Relaxed structures from a DFT study of gaseous Ir(SiH3); name: (silyl)iridium

They can include metastable forms and fragments. An ion may have rearranged or come apart. Learned potentials proposed many of the starting structures.

The neutral form of Ir(SiH3) (3 H, 1 Ir and 1 Si atoms, triplet), relaxed in ωB97X-D3(BJ):
5
pbc="F F F"
Ir 0.756 -1.241 1.607
Si -0.046 0.069 -0.091
H 0.037 1.521 0.245
H 0.727 -0.126 -1.353
H -1.475 -0.222 -0.408

The cation of Ir(SiH3) (3 H, 1 Ir and 1 Si atoms, charge +1, doublet), relaxed in ωB97X-D3(BJ):
5
pbc="F F F"
Ir 0.864 -1.213 0.847
Si -0.437 0.354 0.127
H -0.102 1.789 0.216
H 1.376 -1.022 -0.599
H -1.7 0.092 -0.59

The anion of Ir(SiH3) (3 H, 1 Ir and 1 Si atoms, charge -1, doublet), relaxed in ωB97X-D3(BJ):
5
pbc="F F F"
Ir -0.841 -1.701 1.076
Si 0.009 0.021 -0.015
H 0.786 1.037 0.807
H 1.01 -0.284 -1.118
H -0.965 0.927 -0.75
